Relaxed surfaces of Ag (P-3m1)

Miller indices refer to the conventional cell with roughly a = 5.7 Å, c = 27.6 Å. A slab's termination, or an adsorbate's site, needn't be the most stable one. Unless it was free, the lattice is the bulk crystal's, which may come from another functional.

A (10-13) slab (Ag129), relaxed in r2SCAN+rVV10 with the first 51 atoms held:
129
Lattice="5.7347 0 0 2.8673 31.4799 0 0 0 27.7279" pbc="T T F"
Ag 2.867 30.396 11.425
Ag 5.735 30.392 11.423
Ag 1.433 14.935 11.575
Ag 4.301 14.935 11.575
Ag 2.867 27.544 11.772
Ag 5.735 27.518 11.778
Ag 1.432 12.072 11.917
Ag 4.303 12.072 11.917
Ag 2.867 24.737 12.112
Ag 1.434 9.204 12.254
Ag 4.301 9.204 12.254
Ag 1.434 6.338 12.594
Ag 4.301 6.338 12.594
Ag 2.867 22.078 12.594
Ag 1.434 3.472 12.934
Ag 4.301 3.472 12.934
Ag 2.867 19.419 13.077
Ag 1.435 0.604 13.271
Ag 4.299 0.604 13.271
Ag 2.867 16.611 13.416
Ag 5.735 16.637 13.41
Ag 4.301 29.221 13.613
Ag 7.168 29.221 13.613
Ag 2.867 13.759 13.763
Ag 5.735 13.764 13.765
Ag 4.316 26.355 13.943
Ag 7.153 26.355 13.943
Ag 2.867 10.897 14.104
Ag 5.735 10.898 14.102
Ag 4.325 23.542 14.336
Ag 7.144 23.542 14.336
Ag 2.867 8.028 14.442
Ag 5.735 8.032 14.444
Ag 2.867 5.163 14.781
Ag 5.735 5.163 14.781
Ag 2.867 2.297 15.121
Ag 5.735 2.293 15.119
Ag 4.277 18.264 15.227
Ag 7.193 18.264 15.227
Ag 2.867 30.907 15.461
Ag 5.735 30.908 15.459
Ag 1.448 15.45 15.62
Ag 4.286 15.45 15.62
Ag 2.867 28.041 15.798
Ag 5.735 28.046 15.8
Ag 1.434 12.584 15.95
Ag 4.301 12.584 15.95
Ag 5.735 25.194 16.147
Ag 2.867 25.168 16.153
Ag 1.435 9.721 16.292
Ag 4.299 9.721 16.292
Ag 4.299 17.193 7.244
Ag 7.169 17.194 7.244
Ag 1.434 14.366 7.525
Ag 4.3 14.365 7.525
Ag 1.434 11.543 7.875
Ag 4.3 11.543 7.875
Ag 5.735 27.03 8.009
Ag 1.435 8.699 8.22
Ag 4.3 8.7 8.22
Ag 5.737 24.271 8.373
Ag 1.434 5.844 8.558
Ag 4.301 5.844 8.559
Ag 1.434 2.987 8.898
Ag 4.301 2.987 8.898
Ag 5.734 21.672 8.87
Ag 2.867 18.932 8.99
Ag 5.734 18.913 8.993
Ag 1.433 0.132 9.244
Ag 4.302 0.133 9.244
Ag 2.867 16.068 9.376
Ag 5.734 16.058 9.373
Ag 4.285 28.784 9.563
Ag 7.184 28.785 9.563
Ag 2.867 13.232 9.713
Ag 5.735 13.228 9.713
Ag 4.269 25.861 10.019
Ag 7.203 25.863 10.018
Ag 2.867 10.382 10.054
Ag 5.735 10.374 10.053
Ag 2.867 7.52 10.394
Ag 5.735 7.518 10.391
Ag 2.867 4.655 10.73
Ag 5.735 4.657 10.731
Ag 4.305 20.525 10.883
Ag 7.163 20.525 10.883
Ag 2.867 1.791 11.07
Ag 5.735 1.795 11.072
Ag 4.314 17.762 11.236
Ag 7.154 17.762 11.236
Ag 5.735 22.424 16.466
Ag 1.434 6.839 16.639
Ag 4.301 6.839 16.638
Ag 1.433 3.974 16.985
Ag 4.302 3.974 16.984
Ag 5.734 19.766 16.975
Ag 1.436 1.119 17.322
Ag 4.299 1.119 17.323
Ag 5.734 17.093 17.4
Ag 2.867 14.252 17.747
Ag 4.299 29.744 17.662
Ag 7.171 29.744 17.661
Ag 5.735 14.239 17.759
Ag 4.301 26.911 18.007
Ag 7.168 26.911 18.007
Ag 2.867 11.319 18.195
Ag 5.735 11.325 18.201
Ag 4.286 24.104 18.328
Ag 7.183 24.104 18.328
Ag 2.867 8.495 18.467
Ag 5.735 8.494 18.463
Ag 4.271 21.338 18.659
Ag 7.198 21.337 18.659
Ag 2.867 5.649 18.811
Ag 5.735 5.65 18.815
Ag 2.868 2.793 19.163
Ag 5.734 2.794 19.157
Ag 1.45 15.916 19.468
Ag 4.284 15.916 19.468
Ag 2.867 31.431 19.503
Ag 5.735 31.43 19.497
Ag 5.735 28.6 19.846
Ag 1.438 13.088 19.883
Ag 4.297 13.089 19.883
Ag 2.867 28.603 19.851
Ag 2.867 25.795 20.212
Ag 5.735 25.794 20.208
Ag 2.867 22.979 20.463
Ag 5.735 23.004 20.474

A (10-10) slab (Ag129), relaxed in r2SCAN+rVV10 with the first 43 atoms held:
129
Lattice="5.7347 0 0 0 27.7309 0 0 0 28.4996" pbc="T T F"
Ag 1.434 6.775 12.167
Ag 4.301 6.775 12.167
Ag 1.434 13.865 12.166
Ag 4.301 13.865 12.166
Ag 1.433 20.956 12.166
Ag 4.301 20.956 12.166
Ag 0 2.114 12.966
Ag 0 9.135 12.996
Ag 2.867 9.134 12.994
Ag 0 16.229 12.994
Ag 2.867 16.233 12.994
Ag 0 23.324 12.977
Ag 2.867 23.304 12.994
Ag 1.448 4.407 13.813
Ag 4.286 4.407 13.813
Ag 1.434 11.502 13.822
Ag 4.301 11.502 13.822
Ag 1.432 18.596 13.823
Ag 4.303 18.596 13.823
Ag 1.458 25.617 13.808
Ag 4.277 25.617 13.808
Ag 0 0 14.65
Ag 0 6.769 14.65
Ag 2.867 6.775 14.649
Ag 0 13.865 14.65
Ag 2.867 13.865 14.65
Ag 0 20.961 14.65
Ag 2.867 20.956 14.65
Ag 1.458 2.114 15.491
Ag 4.277 2.114 15.491
Ag 1.432 9.135 15.477
Ag 4.303 9.135 15.477
Ag 1.434 16.229 15.477
Ag 4.301 16.229 15.477
Ag 1.448 23.324 15.486
Ag 4.286 23.324 15.486
Ag 0 4.407 16.322
Ag 2.867 4.427 16.305
Ag 0 11.502 16.305
Ag 2.867 11.498 16.305
Ag 0 18.596 16.303
Ag 2.867 18.596 16.305
Ag 0 25.617 16.333
Ag 1.433 6.822 7.292
Ag 4.302 6.822 7.292
Ag 1.432 13.87 7.283
Ag 4.303 13.87 7.283
Ag 1.431 20.931 7.278
Ag 4.304 20.931 7.278
Ag 0 9.161 8.014
Ag 2.867 9.158 8.014
Ag 0 16.207 8.005
Ag 2.867 16.205 8.004
Ag 0 23.266 8.036
Ag 2.867 23.251 8.043
Ag 2.867 2.232 8.202
Ag 1.417 4.47 8.827
Ag 4.317 4.47 8.827
Ag 1.435 11.479 8.774
Ag 4.3 11.479 8.774
Ag 1.435 18.528 8.767
Ag 4.3 18.528 8.767
Ag 1.401 25.526 8.955
Ag 4.333 25.526 8.955
Ag 0 6.785 9.707
Ag 2.867 6.789 9.714
Ag 0 13.818 9.698
Ag 2.867 13.824 9.697
Ag 0 20.861 9.691
Ag 2.867 20.876 9.695
Ag 2.867 27.705 9.717
Ag 1.433 9.159 10.509
Ag 4.302 9.159 10.509
Ag 1.433 16.22 10.502
Ag 4.302 16.22 10.502
Ag 1.417 23.263 10.539
Ag 4.318 23.263 10.539
Ag 1.401 2.116 10.569
Ag 4.333 2.116 10.569
Ag 0 4.435 11.338
Ag 0 11.5 11.332
Ag 2.867 11.502 11.327
Ag 0 18.573 11.332
Ag 2.867 18.576 11.326
Ag 2.867 4.408 11.364
Ag 2.867 25.603 11.406
Ag 1.43 6.806 17.142
Ag 4.304 6.806 17.142
Ag 1.434 13.871 17.142
Ag 4.301 13.871 17.142
Ag 1.435 20.947 17.143
Ag 4.3 20.947 17.143
Ag 2.867 2.139 17.888
Ag 2.867 23.299 17.933
Ag 0 9.164 17.972
Ag 2.867 9.159 17.969
Ag 0 16.222 17.96
Ag 2.867 16.22 17.966
Ag 0 23.275 17.955
Ag 1.403 25.617 18.702
Ag 4.332 25.617 18.702
Ag 1.419 4.515 18.75
Ag 4.315 4.515 18.75
Ag 1.434 11.559 18.776
Ag 4.3 11.559 18.776
Ag 1.433 18.603 18.771
Ag 4.302 18.603 18.771
Ag 2.867 0.02 19.571
Ag 0 6.869 19.708
Ag 2.867 6.865 19.697
Ag 0 13.906 19.694
Ag 2.867 13.904 19.698
Ag 0 20.924 19.687
Ag 2.867 20.924 19.687
Ag 1.4 2.2 20.313
Ag 4.334 2.2 20.313
Ag 1.417 23.226 20.416
Ag 4.318 23.226 20.416
Ag 1.436 9.186 20.468
Ag 4.298 9.186 20.468
Ag 1.433 16.223 20.462
Ag 4.301 16.223 20.462
Ag 2.867 25.463 21.053
Ag 0 4.472 21.169
Ag 2.867 4.501 21.163
Ag 0 11.522 21.188
Ag 2.867 11.527 21.194
Ag 2.867 18.55 21.19
Ag 0 18.551 21.194

A (10-15) slab (Ag129), relaxed in r2SCAN+rVV10 with the first 68 atoms held:
129
Lattice="5.7347 0 0 2.8673 37.2239 0 0 0 28.8245" pbc="T T F"
Ag 1.433 3.39 11.532
Ag 4.301 3.39 11.532
Ag 2.867 22.238 11.743
Ag 5.735 22.242 11.746
Ag 1.432 6.254 11.872
Ag 4.303 6.254 11.872
Ag 2.867 25.091 12.076
Ag 5.735 25.118 12.077
Ag 1.434 9.121 12.219
Ag 4.301 9.121 12.219
Ag 2.867 27.9 12.406
Ag 1.434 11.986 12.562
Ag 4.301 11.986 12.562
Ag 2.867 30.598 12.562
Ag 2.867 33.296 12.718
Ag 1.434 14.851 12.906
Ag 4.301 14.851 12.906
Ag 2.867 36.104 13.049
Ag 5.735 36.078 13.048
Ag 1.435 17.718 13.252
Ag 4.299 17.718 13.252
Ag 2.867 1.73 13.378
Ag 5.735 1.734 13.382
Ag 4.301 20.581 13.593
Ag 7.169 20.581 13.593
Ag 2.867 4.595 13.724
Ag 5.735 4.596 13.723
Ag 4.286 23.444 13.946
Ag 7.183 23.444 13.946
Ag 2.867 7.461 14.066
Ag 5.735 7.464 14.069
Ag 4.277 26.272 14.225
Ag 7.193 26.272 14.225
Ag 2.867 10.329 14.412
Ag 5.735 10.329 14.412
Ag 4.325 31.611 14.6
Ag 7.144 31.611 14.6
Ag 2.867 13.198 14.758
Ag 5.735 13.195 14.756
Ag 4.316 34.439 14.879
Ag 7.153 34.439 14.879
Ag 2.867 16.063 15.1
Ag 5.735 16.063 15.102
Ag 1.434 0.077 15.232
Ag 4.301 0.077 15.232
Ag 2.867 18.929 15.446
Ag 5.735 18.925 15.443
Ag 1.435 2.941 15.572
Ag 4.299 2.941 15.572
Ag 2.867 21.805 15.776
Ag 5.735 21.778 15.776
Ag 1.434 5.808 15.919
Ag 4.301 5.808 15.919
Ag 5.735 24.587 16.106
Ag 1.434 8.673 16.262
Ag 4.301 8.673 16.262
Ag 5.735 27.285 16.262
Ag 5.735 29.983 16.418
Ag 1.434 11.538 16.606
Ag 4.301 11.538 16.606
Ag 2.867 32.765 16.748
Ag 5.735 32.791 16.749
Ag 1.432 14.405 16.952
Ag 4.303 14.405 16.952
Ag 2.867 35.641 17.078
Ag 5.735 35.645 17.082
Ag 1.433 17.268 17.292
Ag 4.301 17.268 17.292
Ag 1.423 1.058 7.3
Ag 4.314 1.06 7.299
Ag 1.428 3.901 7.522
Ag 4.307 3.903 7.522
Ag 1.433 6.747 7.842
Ag 4.302 6.749 7.841
Ag 1.434 9.607 8.186
Ag 4.302 9.609 8.186
Ag 1.436 12.464 8.526
Ag 4.299 12.464 8.527
Ag 1.433 15.324 8.871
Ag 4.302 15.325 8.872
Ag 5.736 33.89 8.857
Ag 5.737 36.596 9.047
Ag 1.431 18.178 9.215
Ag 4.304 18.179 9.214
Ag 2.869 2.214 9.371
Ag 5.734 2.201 9.376
Ag 4.301 21.018 9.555
Ag 7.168 21.018 9.554
Ag 2.868 5.076 9.674
Ag 5.734 5.079 9.682
Ag 2.868 7.934 10.015
Ag 5.735 7.937 10.014
Ag 4.303 23.849 9.957
Ag 7.167 23.849 9.957
Ag 2.868 10.794 10.359
Ag 5.734 10.797 10.355
Ag 2.868 13.659 10.7
Ag 5.734 13.659 10.702
Ag 4.278 34.922 10.894
Ag 7.192 34.922 10.895
Ag 2.868 16.517 11.046
Ag 5.734 16.523 11.046
Ag 1.42 0.536 11.192
Ag 4.316 0.535 11.192
Ag 2.868 19.381 11.389
Ag 5.734 19.384 11.393
Ag 2.867 1.281 17.402
Ag 5.735 1.267 17.403
Ag 4.317 20.134 17.634
Ag 7.153 20.135 17.634
Ag 2.868 4.131 17.748
Ag 5.734 4.128 17.742
Ag 4.299 22.963 17.906
Ag 7.17 22.964 17.907
Ag 2.868 7.002 18.09
Ag 5.734 6.997 18.087
Ag 2.868 9.858 18.437
Ag 5.734 9.853 18.434
Ag 2.868 12.701 18.773
Ag 5.734 12.7 18.778
Ag 2.867 15.514 19.181
Ag 5.735 15.506 19.177
Ag 2.868 18.451 19.427
Ag 5.735 18.461 19.418
Ag 2.867 21.347 19.711
Ag 1.43 16.839 21.227
Ag 4.305 16.839 21.226
Ag 4.315 19.697 21.456
Ag 7.154 19.697 21.455

A (01-14) slab (Ag129), relaxed in r2SCAN+rVV10 with the first 70 atoms held:
129
Lattice="5.7347 0 0 0 34.1122 0 0 0 29.3872" pbc="T T F"
Ag 2.867 32.89 11.443
Ag 0 32.884 11.468
Ag 1.419 22.34 11.884
Ag 4.316 22.34 11.884
Ag 1.434 13.675 11.971
Ag 4.301 13.675 11.971
Ag 1.435 5.015 12.065
Ag 4.299 5.015 12.065
Ag 1.458 30.536 12.128
Ag 4.277 30.536 12.128
Ag 0 19.928 12.583
Ag 2.867 19.932 12.58
Ag 0 11.272 12.675
Ag 2.867 11.272 12.675
Ag 0 28.328 12.675
Ag 0 2.615 12.767
Ag 2.867 2.611 12.77
Ag 1.458 26.119 13.222
Ag 4.277 26.119 13.222
Ag 1.435 17.528 13.285
Ag 4.299 17.528 13.285
Ag 1.434 8.868 13.379
Ag 4.301 8.868 13.379
Ag 1.419 0.203 13.466
Ag 4.316 0.203 13.466
Ag 0 23.772 13.881
Ag 2.867 23.765 13.907
Ag 0 15.125 13.988
Ag 2.867 15.121 13.99
Ag 0 6.463 14.086
Ag 2.867 6.462 14.084
Ag 2.867 31.958 14.113
Ag 1.433 21.374 14.602
Ag 4.301 21.374 14.602
Ag 1.434 12.718 14.694
Ag 4.301 12.718 14.694
Ag 1.434 4.061 14.786
Ag 4.301 4.061 14.786
Ag 0 18.974 15.303
Ag 2.867 18.973 15.302
Ag 0 27.59 15.275
Ag 0 10.314 15.397
Ag 2.867 10.311 15.4
Ag 0 1.67 15.48
Ag 2.867 1.664 15.506
Ag 1.448 25.233 15.921
Ag 4.286 25.233 15.921
Ag 1.434 16.568 16.009
Ag 4.301 16.568 16.009
Ag 1.432 7.908 16.102
Ag 4.303 7.908 16.102
Ag 1.409 33.429 16.165
Ag 4.325 33.429 16.165
Ag 0 22.825 16.617
Ag 2.867 22.82 16.621
Ag 0 14.164 16.712
Ag 2.867 14.164 16.712
Ag 2.867 31.22 16.712
Ag 0 5.503 16.807
Ag 2.867 5.507 16.804
Ag 1.432 20.42 17.323
Ag 4.303 20.42 17.323
Ag 1.409 29.011 17.259
Ag 4.325 29.011 17.259
Ag 1.434 11.76 17.416
Ag 4.301 11.76 17.416
Ag 1.448 3.095 17.504
Ag 4.286 3.095 17.504
Ag 0 26.657 17.944
Ag 2.867 26.664 17.919
Ag 0 21.717 7.362
Ag 1.434 19.349 7.906
Ag 4.301 19.349 7.906
Ag 0 16.962 8.556
Ag 2.867 16.977 8.557
Ag 2.867 25.505 8.668
Ag 1.436 14.591 9.243
Ag 4.299 14.591 9.243
Ag 1.416 23.275 9.222
Ag 4.319 23.275 9.222
Ag 1.434 5.894 9.438
Ag 4.3 5.894 9.438
Ag 2.867 20.877 9.837
Ag 0 12.215 9.944
Ag 2.867 12.216 9.945
Ag 0 20.872 9.917
Ag 0 3.504 10.042
Ag 2.867 3.503 10.047
Ag 1.434 9.835 10.625
Ag 4.301 9.835 10.625
Ag 1.437 18.458 10.587
Ag 4.298 18.458 10.587
Ag 1.433 1.137 10.746
Ag 4.302 1.137 10.746
Ag 2.867 24.712 11.247
Ag 0 7.468 11.308
Ag 2.867 7.469 11.309
Ag 0 16.056 11.269
Ag 2.867 16.061 11.273
Ag 0 18.004 18.004
Ag 2.867 18.012 17.999
Ag 0 9.378 18.112
Ag 2.867 9.375 18.117
Ag 0 0.748 18.159
Ag 1.435 24.29 18.645
Ag 4.3 24.29 18.645
Ag 1.426 6.984 18.802
Ag 4.309 6.984 18.802
Ag 1.435 15.572 18.783
Ag 4.299 15.572 18.783
Ag 0 21.905 19.33
Ag 2.867 21.902 19.335
Ag 2.867 4.595 19.459
Ag 0 13.21 19.463
Ag 2.867 13.213 19.472
Ag 0 4.563 19.564
Ag 1.432 19.529 20.033
Ag 4.303 19.529 20.033
Ag 1.432 2.179 20.134
Ag 4.303 2.179 20.134
Ag 1.432 10.845 20.146
Ag 4.303 10.845 20.146
Ag 2.867 17.152 20.645
Ag 0 17.144 20.652
Ag 0 8.468 20.833
Ag 2.867 8.483 20.835
Ag 1.435 6.101 21.486
Ag 4.3 6.101 21.486
Ag 2.867 3.718 21.991

A (10-13) slab (Ag129), relaxed in r2SCAN+rVV10 with the first 46 atoms held:
129
Lattice="5.7347 0 0 2.8673 31.4799 0 0 0 27.3303" pbc="T T F"
Ag 2.867 24.12 11.381
Ag 1.435 5.305 11.575
Ag 4.299 5.305 11.575
Ag 2.867 21.312 11.72
Ag 5.735 21.338 11.714
Ag 1.434 2.442 11.917
Ag 4.301 2.442 11.917
Ag 2.867 18.46 12.067
Ag 5.735 18.465 12.069
Ag 4.316 31.056 12.247
Ag 7.153 31.056 12.247
Ag 2.867 15.598 12.408
Ag 5.735 15.599 12.406
Ag 4.325 28.243 12.64
Ag 7.144 28.243 12.64
Ag 2.867 12.73 12.746
Ag 5.735 12.733 12.748
Ag 2.867 9.864 13.085
Ag 5.735 9.864 13.085
Ag 2.867 6.998 13.425
Ag 5.735 6.994 13.423
Ag 4.277 22.965 13.531
Ag 7.193 22.965 13.531
Ag 2.867 4.129 13.763
Ag 5.735 4.129 13.765
Ag 4.286 20.151 13.924
Ag 7.183 20.151 13.924
Ag 2.867 1.267 14.104
Ag 5.735 1.262 14.102
Ag 4.301 17.285 14.254
Ag 7.169 17.285 14.254
Ag 2.867 29.869 14.457
Ag 5.735 29.895 14.451
Ag 1.435 14.422 14.596
Ag 4.299 14.422 14.596
Ag 5.735 27.087 14.79
Ag 1.434 11.554 14.933
Ag 4.301 11.554 14.933
Ag 1.434 8.688 15.273
Ag 4.301 8.688 15.273
Ag 5.735 24.428 15.273
Ag 1.434 5.823 15.612
Ag 4.301 5.823 15.612
Ag 5.735 21.769 15.755
Ag 1.432 2.955 15.95
Ag 4.303 2.955 15.95
Ag 1.433 7.63 7.272
Ag 4.301 7.63 7.272
Ag 2.867 23.502 7.39
Ag 5.735 23.527 7.402
Ag 1.434 4.806 7.55
Ag 4.3 4.806 7.55
Ag 2.867 20.717 7.664
Ag 5.735 20.718 7.658
Ag 1.441 1.983 7.895
Ag 4.294 1.983 7.895
Ag 2.867 17.913 8.025
Ag 5.735 17.912 8.021
Ag 4.313 30.649 8.342
Ag 7.157 30.649 8.342
Ag 2.867 15.082 8.374
Ag 5.735 15.081 8.369
Ag 2.867 12.251 8.695
Ag 5.735 12.25 8.703
Ag 2.867 9.413 8.963
Ag 5.735 9.415 8.962
Ag 4.331 25.184 9.188
Ag 7.138 25.184 9.188
Ag 2.867 6.5 9.4
Ag 5.735 6.5 9.401
Ag 4.315 22.414 9.545
Ag 7.154 22.414 9.545
Ag 2.867 3.64 9.726
Ag 5.735 3.639 9.72
Ag 4.301 19.601 9.862
Ag 7.168 19.601 9.862
Ag 2.867 0.772 10.096
Ag 5.735 0.796 10.084
Ag 4.304 16.764 10.207
Ag 7.165 16.764 10.207
Ag 2.867 29.445 10.439
Ag 1.435 13.906 10.547
Ag 4.299 13.906 10.547
Ag 1.434 11.033 10.866
Ag 4.301 11.033 10.866
Ag 2.867 26.775 10.859
Ag 1.434 8.192 11.223
Ag 4.3 8.192 11.223
Ag 2.867 18.95 16.081
Ag 5.735 18.928 16.1
Ag 1.436 0.131 16.325
Ag 4.299 0.131 16.325
Ag 2.867 16.083 16.455
Ag 5.735 16.085 16.462
Ag 4.289 28.774 16.626
Ag 7.18 28.774 16.626
Ag 2.867 13.226 16.801
Ag 5.735 13.225 16.798
Ag 4.294 25.983 16.966
Ag 7.175 25.983 16.966
Ag 2.867 10.37 17.136
Ag 5.735 10.367 17.135
Ag 2.867 7.511 17.467
Ag 5.735 7.508 17.471
Ag 2.867 4.645 17.79
Ag 5.735 4.65 17.793
Ag 4.334 20.625 17.826
Ag 7.135 20.625 17.826
Ag 2.867 1.753 18.228
Ag 5.735 1.764 18.221
Ag 4.313 17.705 18.314
Ag 7.156 17.705 18.314
Ag 2.867 30.441 18.508
Ag 5.735 30.432 18.511
Ag 1.433 14.878 18.641
Ag 4.301 14.878 18.641
Ag 5.735 27.644 18.792
Ag 2.867 27.653 18.787
Ag 1.433 12.032 18.974
Ag 4.302 12.032 18.974
Ag 2.867 24.882 19.001
Ag 1.434 9.187 19.308
Ag 4.301 9.187 19.308
Ag 2.867 22.265 19.421
Ag 1.436 6.35 19.64
Ag 4.299 6.35 19.64
Ag 2.867 19.497 19.846
Ag 1.434 3.528 19.93
Ag 4.301 3.528 19.93

A (10-12) slab (Ag129), relaxed in r2SCAN+rVV10 with the first 51 atoms held:
129
Lattice="5.7347 0 0 0 29.4561 0 0 0 28.4101" pbc="T T F"
Ag 1.434 6.083 11.804
Ag 4.301 6.083 11.804
Ag 0 28.041 11.756
Ag 2.867 28.017 11.766
Ag 0 13.6 11.857
Ag 2.867 13.6 11.859
Ag 1.458 21.051 11.875
Ag 4.277 21.051 11.875
Ag 0 25.315 12.509
Ag 1.435 3.297 12.564
Ag 4.299 3.297 12.564
Ag 0 10.817 12.621
Ag 2.867 10.813 12.619
Ag 1.448 18.327 12.682
Ag 4.286 18.327 12.682
Ag 1.434 0.517 13.328
Ag 4.301 0.517 13.328
Ag 0 8.029 13.381
Ag 2.867 8.029 13.381
Ag 1.434 15.542 13.434
Ag 4.301 15.542 13.434
Ag 0 22.757 13.381
Ag 0 5.242 14.141
Ag 2.867 5.246 14.142
Ag 1.448 27.188 14.079
Ag 4.286 27.188 14.079
Ag 1.435 12.762 14.198
Ag 4.299 12.762 14.198
Ag 0 20.2 14.253
Ag 0 2.459 14.904
Ag 2.867 2.459 14.902
Ag 1.458 24.464 14.886
Ag 4.277 24.464 14.886
Ag 1.434 9.976 14.957
Ag 4.301 9.976 14.957
Ag 0 17.474 15.005
Ag 2.867 17.498 14.996
Ag 1.434 7.192 15.719
Ag 4.301 7.192 15.719
Ag 0 29.13 15.663
Ag 2.867 29.136 15.665
Ag 0 14.705 15.772
Ag 2.867 14.71 15.774
Ag 0 26.342 16.441
Ag 2.867 26.367 16.432
Ag 1.434 4.408 16.48
Ag 4.301 4.408 16.48
Ag 0 11.925 16.535
Ag 2.867 11.925 16.533
Ag 1.409 19.376 16.551
Ag 4.325 19.376 16.551
Ag 1.357 22.523 7.451
Ag 4.377 22.523 7.451
Ag 1.433 4.965 7.961
Ag 4.302 4.965 7.961
Ag 0 12.452 8.014
Ag 2.867 12.454 8.015
Ag 1.405 19.875 8.032
Ag 4.33 19.875 8.032
Ag 2.867 27.02 8.083
Ag 1.434 2.218 8.658
Ag 4.301 2.218 8.658
Ag 0 9.711 8.713
Ag 2.867 9.708 8.71
Ag 1.432 17.179 8.756
Ag 4.302 17.179 8.756
Ag 2.867 24.37 8.775
Ag 0 6.965 9.382
Ag 2.867 6.96 9.388
Ag 1.433 14.451 9.434
Ag 4.302 14.451 9.434
Ag 1.418 28.949 9.397
Ag 4.317 28.949 9.397
Ag 2.867 21.787 9.638
Ag 0 4.157 10.235
Ag 2.867 4.155 10.234
Ag 1.435 11.65 10.292
Ag 4.299 11.65 10.292
Ag 0 19.122 10.344
Ag 2.867 19.09 10.332
Ag 1.4 26.129 10.256
Ag 4.335 26.129 10.256
Ag 0 1.366 10.984
Ag 2.867 1.369 10.99
Ag 1.433 8.848 11.025
Ag 4.302 8.848 11.025
Ag 0 16.341 11.079
Ag 2.867 16.331 11.083
Ag 2.867 23.648 17.143
Ag 1.43 1.625 17.253
Ag 4.305 1.625 17.253
Ag 0 9.127 17.31
Ag 2.867 9.127 17.308
Ag 1.41 16.624 17.361
Ag 4.325 16.624 17.361
Ag 1.433 28.349 18.029
Ag 4.302 28.349 18.029
Ag 0 6.374 18.077
Ag 2.867 6.374 18.077
Ag 1.434 13.841 18.117
Ag 4.301 13.841 18.117
Ag 2.867 21.085 18.079
Ag 1.42 25.604 18.739
Ag 4.315 25.604 18.739
Ag 0 3.585 18.815
Ag 2.867 3.577 18.812
Ag 2.867 18.445 18.827
Ag 1.434 11.063 18.865
Ag 4.301 11.063 18.865
Ag 1.399 22.915 19.465
Ag 4.336 22.915 19.465
Ag 0 0.794 19.668
Ag 2.867 0.79 19.673
Ag 1.435 8.259 19.724
Ag 4.3 8.259 19.724
Ag 0 15.748 19.657
Ag 2.867 15.749 19.666
Ag 1.434 5.521 20.396
Ag 4.301 5.521 20.396
Ag 0 13.008 20.442
Ag 2.867 13.007 20.443
Ag 0 27.532 20.372
Ag 2.867 27.527 20.364
Ag 0 24.792 21.015
Ag 2.867 24.816 21.023
Ag 1.433 2.786 21.098
Ag 4.301 2.786 21.098
Ag 0 10.263 21.141
Ag 2.867 10.257 21.143
